Relaxed crystal structures

Cu3ZnTe4 (I-42m), relaxed in r2SCAN:
{"group": "I-42m", "cell": {"a": 5.907, "c": 11.803}, "sites": [["Cu", "4d", 0, 0.5, 0.25], ["Zn", "2a", 0, 0, 0], ["Cu", "2b", 0, 0, 0.5], ["Te", "8i", 0.243, 0.243, 0.3719]]}

NaHg6Zn (I-42m), relaxed in r2SCAN+rVV10:
{"group": "I-42m", "cell": {"a": 8.109, "c": 5.987}, "sites": [["Hg", "4d", 0, 0.5, 0.25], ["Zn", "2a", 0, 0, 0], ["Na", "2b", 0, 0, 0.5], ["Hg", "8i", 0.218, 0.218, 0.1813]]}

Zn3SiAs4 (I-42m), relaxed in r2SCAN+rVV10:
{"group": "I-42m", "cell": {"a": 5.461, "c": 11.527}, "sites": [["Zn", "4d", 0, 0.5, 0.25], ["Zn", "2a", 0, 0, 0], ["Si", "2b", 0, 0, 0.5], ["As", "8i", 0.2451, 0.2451, 0.3789]]}

LiCu2ZnTe4 (I-42m), relaxed in r2SCAN+rVV10:
{"group": "I-42m", "cell": {"a": 6.072, "c": 11.443}, "sites": [["Cu", "4d", 0, 0.5, 0.25], ["Zn", "2a", 0, 0, 0], ["Li", "2b", 0, 0, 0.5], ["Te", "8i", 0.2543, 0.2543, 0.3663]]}

Cu2ZnNiTe4 (I-42m), relaxed in r2SCAN+rVV10:
{"group": "I-42m", "cell": {"a": 5.874, "c": 11.616}, "sites": [["Cu", "4d", 0, 0.5, 0.25], ["Zn", "2a", 0, 0, 0], ["Ni", "2b", 0, 0, 0.5], ["Te", "8i", 0.2382, 0.2382, 0.3737]]}

Zn4Sb3Te (I-42m), relaxed in r2SCAN+rVV10:
{"group": "I-42m", "cell": {"a": 5.927, "c": 12.468}, "sites": [["Sb", "4d", 0, 0.5, 0.25], ["Te", "2a", 0, 0, 0], ["Sb", "2b", 0, 0, 0.5], ["Zn", "8i", 0.248, 0.248, 0.377]]}

Cu3ZnPo4 (I-42m), relaxed in r2SCAN+rVV10:
{"group": "I-42m", "cell": {"a": 6.083, "c": 12.127}, "sites": [["Cu", "4d", 0, 0.5, 0.25], ["Zn", "2a", 0, 0, 0], ["Cu", "2b", 0, 0, 0.5], ["Po", "8i", 0.2428, 0.2428, 0.3718]]}
